Relaxed structures from a DFT study of an ordered monolayer of the phosphonic acid C18H39O3P (R-PO(OH)2 → RPO3H* + ½ H2, R = octadecyl) on bare Cu(100)

They can include metastable forms, forms that only their symmetry keeps from distorting, and reference structures, such as a clean host or a free molecule. Many lattices were held, and may come from another functional. Learned potentials proposed many of the starting structures, and made any amorphous part.

A slab (36 C, 28 Cu, 76 H, 6 O and 2 P atoms), relaxed in rev-vdW-DF2 with the first 14 atoms held:
148
Lattice="-7.5525 2.5175 0 -2.5175 -5.035 0 0 0 48" pbc="T T F"
Cu -3.776 -3.776 1
Cu -8.811 -1.259 1
Cu -6.294 -1.259 1
Cu -3.776 -1.259 1
Cu -1.259 -1.259 1
Cu -6.294 1.259 1
Cu -3.776 1.259 1
Cu -7.553 -2.517 2.78
Cu -5.035 -2.518 2.78
Cu -2.518 -2.518 2.78
Cu -7.553 0 2.78
Cu -5.035 0 2.78
Cu -2.518 0 2.78
Cu 0 0 2.78
Cu -6.298 -3.76 4.649
Cu -3.794 -3.761 4.637
Cu -8.785 -1.265 4.612
Cu -3.782 -1.264 4.64
Cu -1.278 -1.259 4.614
Cu -6.277 1.231 4.646
Cu -6.288 -1.26 4.691
Cu -0.03 0.001 6.331
Cu -2.501 -2.573 6.419
Cu -7.625 -2.478 6.478
Cu -4.992 -2.51 6.476
Cu -7.511 0.041 6.476
Cu -5.039 -0.007 6.483
Cu -2.509 -0.034 6.454
O -1.314 -2.291 8.103
O -3.77 0.076 8.172
O -7.55 -2.789 8.497
O -4.998 -2.79 8.495
P -6.271 -3.586 8.897
H -3.85 -2.432 9.316
H -8.221 -1.953 9.424
P -1.585 -2.445 9.604
O -3.075 -2.204 9.981
O -8.722 -1.341 10.128
H -0.922 -0.239 10.117
H -7.17 1.125 10.417
C -0.699 -1.224 10.565
C -6.304 -3.74 10.706
H -6.345 -1.567 10.87
H -3.137 0.454 11.002
H -4.818 1.003 10.975
H -4.801 -2.302 11.301
C -5.89 -2.425 11.398
H -2.185 -1.26 12.145
C -1.083 -1.246 12.052
H -3.356 -4.147 12.265
H -8.279 0.334 12.519
H -9.5 -2.558 12.769
C -0.536 -0.033 12.8
C -6.261 -2.324 12.878
H -6.042 -0.17 12.879
H -7.361 -2.351 12.992
H -5.869 -3.198 13.433
H -4.605 -1.038 13.428
C -5.712 -1.031 13.495
C -1.018 0.043 14.246
H -2.126 0.017 14.265
H -3.35 -2.843 14.352
H -0.686 -0.852 14.807
C -3.047 -3.727 14.948
C -6.135 -0.795 14.945
H -5.853 1.353 14.904
H -1.938 -3.718 14.952
H -7.241 -0.767 15
C -5.571 0.496 15.546
H -4.463 0.459 15.527
H -5.825 -1.657 15.567
H -4.667 -3.575 16.373
C -3.559 -3.568 16.376
H -3.348 -1.416 16.409
H -8.303 -2.128 16.941
H -3.254 -4.442 16.984
C -3.059 -2.284 17.034
H -1.95 -2.289 17.043
H -7.156 0.787 16.989
C -6.048 0.756 16.976
C -8.023 -2.984 17.585
H -6.914 -3.012 17.583
H -5.765 -0.1 17.62
H -4.681 -2.068 18.448
C -3.573 -2.075 18.456
H -3.347 0.077 18.451
C -8.52 -2.732 19.01
H -8.271 -0.579 18.985
H -7.111 2.326 19.01
H -3.282 -2.938 19.086
C -3.06 -0.783 19.088
H -1.951 -0.795 19.094
H -6.882 -1.458 19.632
C -7.99 -1.436 19.628
H -5.721 1.447 19.654
H -5.848 -3.438 20.495
C -3.571 -0.555 20.509
H -4.679 -0.54 20.502
H -2.051 -3.691 21.047
H -8.253 0.962 21.034
H -4.458 -4.316 21.143
H -3.286 -1.415 21.146
C -8.495 -1.192 21.05
C -3.05 0.737 21.135
H -8.213 -2.049 21.692
C -7.973 0.103 21.675
H -6.865 0.085 21.685
H -5.821 -1.913 22.548
H -4.669 0.998 22.545
C -3.561 0.972 22.555
H -2.041 -2.156 23.086
H -0.686 -0.026 23.103
C -8.485 0.339 23.096
C -5.546 -2.777 23.185
H -4.438 -2.805 23.191
H -3.287 0.109 23.192
H -8.21 -0.525 23.733
C -7.961 1.625 23.735
H -6.853 1.604 23.745
H -7.16 -2.51 24.601
C -6.052 -2.543 24.607
H -5.783 -0.395 24.607
H -2.03 -0.636 25.145
H -3.154 -3.559 25.193
H -5.782 -3.41 25.24
C -5.509 -1.262 25.239
H -4.401 -1.297 25.236
C -0.922 -0.672 25.158
C -2.9 -4.438 25.817
H -9.345 -1.964 25.84
H -8.21 0.969 25.781
H -7.107 -0.984 26.674
C -5.999 -1.024 26.667
H -5.739 1.122 26.664
C -3.424 -4.221 27.238
H -4.528 -4.144 27.208
H -3.044 -2.072 27.319
H -5.724 -1.889 27.302
H -4.337 0.224 27.252
C -5.443 0.258 27.288
H -0.682 -0.08 27.848
C -2.837 -2.98 27.909
H -1.741 -3.068 28.005
C -5.899 0.478 28.729
H -6.999 0.522 28.795
H -3.25 -2.828 28.918
H -5.501 1.419 29.143
H -5.561 -0.345 29.38

A slab (36 C, 28 Cu, 76 H, 6 O and 2 P atoms), relaxed in rev-vdW-DF2 with the first 14 atoms held:
148
Lattice="-7.5525 2.5175 0 -2.5175 -5.035 0 0 0 48" pbc="T T F"
Cu -3.776 -3.776 1
Cu -8.811 -1.259 1
Cu -6.294 -1.259 1
Cu -3.776 -1.259 1
Cu -1.259 -1.259 1
Cu -6.294 1.259 1
Cu -3.776 1.259 1
Cu -7.553 -2.517 2.78
Cu -5.035 -2.518 2.78
Cu -2.518 -2.518 2.78
Cu -7.553 0 2.78
Cu -5.035 0 2.78
Cu -2.518 0 2.78
Cu 0 0 2.78
Cu -3.807 -3.748 4.626
Cu -1.293 -1.28 4.624
Cu -8.783 -1.234 4.623
Cu -6.266 1.234 4.614
Cu -6.289 -3.773 4.67
Cu -6.28 -1.26 4.679
Cu -3.788 -1.262 4.685
Cu -7.549 2.514 6.252
Cu -2.531 -2.576 6.494
Cu -7.589 -2.46 6.453
Cu -5.093 -2.514 6.535
Cu -2.483 -0.051 6.461
Cu -7.552 0.049 6.476
Cu -4.99 0.008 6.483
O -2.592 -3.288 8.522
O -4.969 0.213 8.455
O -7.481 0.804 8.482
O -5.106 -2.71 8.551
H -1.114 -0.784 8.636
O -1.883 -0.087 8.589
O -8.182 -2.407 8.676
H -8.958 -1.719 8.697
P -4.011 -3.621 9.048
P -6.055 1.101 9.011
H -6.13 -1.196 10.727
C -6.084 0.972 10.807
C -3.918 -3.676 10.873
H -1.546 -0.802 11.038
H -2.849 -3.566 11.133
H -7.696 -0.455 11.051
H -5.043 1.128 11.141
H -4.423 -2.768 11.249
H -6.679 1.807 11.22
C -6.619 -0.38 11.293
H -3.062 0.031 11.337
C -1.974 0.092 11.526
H -6.528 -2.714 12.775
C -6.393 -0.556 12.793
H -5.306 -0.5 13
C -1.683 0.023 13.029
H -1.763 -2.137 13.109
H -8.037 -1.905 13.212
H -0.59 0.114 13.19
H -6.844 0.295 13.341
C -6.939 -1.866 13.356
H -4.652 -4.143 13.546
H -3.276 -1.348 13.565
C -2.175 -1.276 13.672
C -6.604 -2.061 14.832
H -4.274 0.818 14.81
H -5.503 -2.036 14.958
C -1.798 -1.417 15.148
H -1.924 -3.578 15.182
H -0.696 -1.359 15.249
H -5.734 1.661 15.338
C -7.146 -3.363 15.419
H -6.99 -1.204 15.417
H -3.401 -2.764 15.705
H -2.197 -0.555 15.717
C -2.296 -2.72 15.777
H -4.404 -0.7 16.848
C -6.735 -3.578 16.873
H -5.629 -3.565 16.943
C -1.878 -2.9 17.237
H -9.588 -2.542 17.25
H -8.324 -0.35 17.308
H -5.85 0.143 17.416
H -7.083 -2.725 17.487
C -4.743 0.153 17.47
H -3.491 -4.229 17.807
H -2.24 -2.04 17.834
C -2.384 -4.203 17.86
H -4.493 -2.223 18.898
C -4.3 -0.066 18.915
H -3.193 -0.057 18.96
C -9.496 -1.884 19.311
H -7.149 0.99 19.305
H -8.388 -1.859 19.363
H -5.928 -1.374 19.484
C -4.82 -1.368 19.522
H -4.631 0.789 19.535
H -2.291 -3.547 19.923
H -1.038 -0.691 19.891
C -7.482 1.844 19.927
H -4.561 -3.742 20.952
C -4.361 -1.585 20.962
H -3.252 -1.58 20.996
H -7.221 -0.525 21.372
C -7.022 1.633 21.37
H -5.914 1.64 21.407
H -5.987 -2.887 21.55
C -4.878 -2.884 21.577
H -4.683 -0.728 21.586
H -9.864 -2.543 21.989
H -1.094 -2.186 21.967
C -7.538 0.335 21.993
C -4.408 -3.1 23.014
H -3.3 -3.103 23.038
H -2.105 -0.222 23.018
H -7.284 -2.031 23.446
C -7.068 0.125 23.433
H -5.96 0.122 23.459
H -4.718 -2.239 23.637
H -3.521 0.648 23.62
C -2.413 0.642 23.64
H -8.697 -1.161 24.05
C -7.589 -1.166 24.066
H -7.379 0.99 24.051
H -3.342 -4.614 25.09
H -2.17 -1.72 25.101
C -1.933 0.434 25.075
C -7.106 -1.371 25.502
H -5.998 -1.382 25.515
H -4.813 1.508 25.537
H -4.748 -3.731 25.691
H -3.57 -0.831 25.71
C -2.462 -0.848 25.719
C -7.63 -2.653 26.149
H -8.738 -2.644 26.135
H -7.405 -0.5 26.116
H -2.231 -3.224 27.197
C -1.971 -1.056 27.153
H -0.865 -1.078 27.154
H -6.039 -2.875 27.593
C -7.146 -2.849 27.586
H -4.912 0.022 27.649
H -3.615 -2.315 27.842
C -2.513 -2.336 27.788
H -2.256 -0.183 27.768
H -7.432 -1.967 28.189
C -5.178 0.917 28.236
H -6.278 0.951 28.302
H -2.132 -2.477 28.812
H -4.786 0.778 29.256

A slab (18 C, 16 Cu, 38 H, 3 O and 1 P atoms), relaxed in rev-vdW-DF2 with the first 8 atoms held:
76
Lattice="5.035 0 0 0 5.035 0 0 0 48" pbc="T T F"
Cu 1.259 1.259 1
Cu 3.776 1.259 1
Cu 1.259 3.776 1
Cu 3.776 3.776 1
Cu 0 0 2.78
Cu 2.518 0 2.78
Cu 0 2.518 2.78
Cu 2.518 2.518 2.78
Cu 1.245 1.266 4.63
Cu 3.784 1.254 4.646
Cu 1.245 3.771 4.616
Cu 3.788 3.787 4.661
Cu 2.453 2.562 6.361
Cu 0.042 4.975 6.445
Cu 2.605 0.036 6.452
Cu 4.935 2.484 6.535
O 1.407 0.105 8.093
O 4.894 2.079 8.674
H 3.29 2.022 9.007
P 1.103 1.272 9.058
O 2.318 2.297 9.12
H 2.749 4.43 10.371
H 0.191 4.745 10.562
C 0.93 0.521 10.689
C 2.266 4.991 11.191
H 0.505 1.256 11.395
H 2.939 0.792 11.458
H 3.93 2.97 12.045
H 1.424 3.228 12.104
C 2.099 4.057 12.389
C 3.424 3.485 12.886
H 4.096 4.314 13.183
H 1.592 4.591 13.217
H 0.096 1.466 13.767
H 2.613 1.675 13.752
C 3.262 2.517 14.057
C 4.587 1.973 14.588
H 0.198 2.817 14.898
H 2.723 3.027 14.881
H 3.783 0.154 15.443
H 1.266 5.007 15.487
C 4.419 1.004 15.757
C 0.708 0.473 16.303
H 1.343 1.323 16.621
H 3.863 1.507 16.573
H 2.417 3.497 17.194
H 4.937 3.686 17.151
C 0.539 4.535 17.469
C 1.862 4 18.012
H 5.018 0 18.286
H 2.5 4.848 18.328
H 3.567 1.985 18.905
H 1.05 2.182 18.862
C 1.691 3.028 19.178
C 3.012 2.488 19.722
H 3.652 3.334 20.041
H 1.137 3.531 19.996
H 4.707 0.467 20.632
H 2.194 0.671 20.568
C 2.833 1.517 20.888
C 4.149 0.976 21.442
H 2.274 2.021 21.701
H 4.789 1.821 21.761
H 3.322 4.199 22.289
H 0.802 3.996 22.378
C 3.959 0.01 22.612
C 0.234 4.506 23.182
H 3.394 0.519 23.417
H 0.87 0.317 23.507
H 4.441 2.696 24.023
H 1.94 2.499 24.145
C 0.036 3.543 24.352
C 1.351 3.016 24.922
H 4.5 4.053 25.149
H 1.973 3.839 25.31
H 1.184 2.302 25.745

A slab (18 C, 16 Cu, 38 H, 3 O and 1 P atoms), relaxed in rev-vdW-DF2 with the first 8 atoms held:
76
Lattice="2.5175 5.035 0 -5.035 0 0 0 0 48" pbc="T T F"
Cu -3.776 1.259 1
Cu -1.259 1.259 1
Cu -1.259 3.776 1
Cu 1.259 3.776 1
Cu -2.518 0 2.78
Cu 0 0 2.78
Cu -2.518 2.518 2.78
Cu 0 2.518 2.78
Cu -1.261 1.248 4.636
Cu -1.254 3.783 4.631
Cu -3.764 1.27 4.672
Cu 1.26 3.769 4.674
Cu -4.987 0.029 6.418
Cu -2.573 2.503 6.47
Cu -0.029 2.512 6.456
Cu 0.056 5.03 6.486
O -1.418 2.597 8.194
O -2.407 4.943 8.653
O 0.066 4.622 8.773
H 1.646 4.699 8.81
P -1.244 3.884 9.019
H -1.131 1.388 10.531
H -2.66 3.443 10.831
C -1.557 3.495 10.76
C -0.973 2.177 11.285
H 0.121 2.269 11.425
H -1.243 4.363 11.368
H -2.745 1.728 12.419
H 1.26 4.697 12.381
C -1.652 1.777 12.599
C -1.196 0.435 13.171
H -1.508 2.571 13.357
H -0.127 0.495 13.458
H -0.571 4.93 14.057
H 0.991 2.922 14.204
C 0.487 5.024 14.373
C 0.94 3.7 14.992
H -2.017 0.78 15.148
H -3.062 3.812 15.376
H -0.996 3.072 15.721
H -4.422 1.134 16.009
C 0.027 3.217 16.121
C 0.493 1.919 16.782
H -0.058 4.01 16.89
H -3.535 2.076 17.217
H -1.458 1.247 17.43
H -2.355 4.379 17.795
C -0.457 1.419 17.872
C 0.012 0.135 18.557
H -0.592 2.212 18.632
H -4.03 0.311 19.015
H 0.571 4.484 19.169
H -2.849 2.591 19.566
C 1.563 4.663 19.628
C -3.006 3.384 20.322
H -1.109 0.421 20.386
H -2.016 3.564 20.786
H 0.069 2.695 20.925
H -3.359 0.805 21.342
C 1.057 2.879 21.39
C -3.511 1.604 22.093
H 0.896 3.676 22.142
H -2.519 1.786 22.551
H -0.441 0.944 22.712
H -1.367 4.065 23.101
C 0.554 1.11 23.169
H 0.414 1.904 23.928
C -1.509 4.859 23.86
H -0.515 5.024 24.319
H 1.562 4.204 24.476
H -1.913 2.255 24.866
C -2.478 4.361 24.934
C -2.018 3.066 25.605
H -0.097 0.115 25.697
H -1.038 3.198 26.094
H -2.731 2.729 26.374

A slab (18 C, 16 Cu, 38 H, 3 O and 1 P atoms), relaxed in rev-vdW-DF2 with the first 8 atoms held:
76
Lattice="5.035 0 0 0 5.035 0 0 0 48" pbc="T T F"
Cu 1.259 1.259 1
Cu 3.776 1.259 1
Cu 1.259 3.776 1
Cu 3.776 3.776 1
Cu 0 0 2.78
Cu 2.518 0 2.78
Cu 0 2.518 2.78
Cu 2.518 2.518 2.78
Cu 1.251 3.784 4.629
Cu 3.787 3.783 4.614
Cu 3.77 1.25 4.663
Cu 1.263 1.25 4.65
Cu 4.992 2.575 6.363
Cu 2.584 4.992 6.395
Cu 2.467 2.428 6.489
Cu 0.047 0.095 6.57
O 2.392 3.691 8.08
O 0.316 0.094 8.692
P 1.653 4.528 9.142
H 3.625 0.451 9.284
O 2.678 0.665 9.531
H 0.878 2.628 10.31
H 3.425 2.735 10.535
C 1.424 3.536 10.629
C 2.752 3.163 11.297
H 0.763 4.094 11.317
H 3.241 4.079 11.677
H 4.457 1.142 12.142
H 1.972 1.305 12.073
C 2.577 2.157 12.434
C 3.909 1.636 12.97
H 4.543 2.487 13.285
H 1.998 2.62 13.258
H 0.591 4.647 13.824
H 3.109 4.85 13.833
C 3.758 0.66 14.137
C 0.054 0.116 14.653
H 0.703 0.961 14.958
H 3.222 1.161 14.967
H 1.778 3.146 15.536
H 4.293 3.331 15.516
C 4.934 4.18 15.823
C 1.228 3.647 16.357
H 4.387 4.684 16.645
H 1.867 4.497 16.668
H 2.945 1.639 17.243
H 0.428 1.827 17.213
C 1.067 2.675 17.525
C 2.393 2.141 18.063
H 0.516 3.178 18.345
H 3.032 2.989 18.377
H 4.106 0.129 18.947
H 1.588 0.32 18.915
C 2.228 1.167 19.23
C 3.554 0.63 19.767
H 4.193 1.477 20.083
H 1.677 1.669 20.05
H 2.75 3.842 20.615
H 0.231 3.655 20.666
C 3.385 4.691 20.933
C 4.708 4.158 21.481
H 2.826 0.156 21.749
H 0.309 5.007 21.798
H 3.902 2.336 22.327
H 1.386 2.159 22.404
C 4.533 3.188 22.649
C 0.816 2.659 23.212
H 1.443 3.509 23.54
H 3.967 3.688 23.459
H 0.017 0.829 24.043
H 2.552 0.668 24.163
C 0.634 1.684 24.377
C 1.958 1.175 24.942
H 0.054 2.181 25.177
H 2.568 2.006 25.33
H 1.802 0.458 25.764
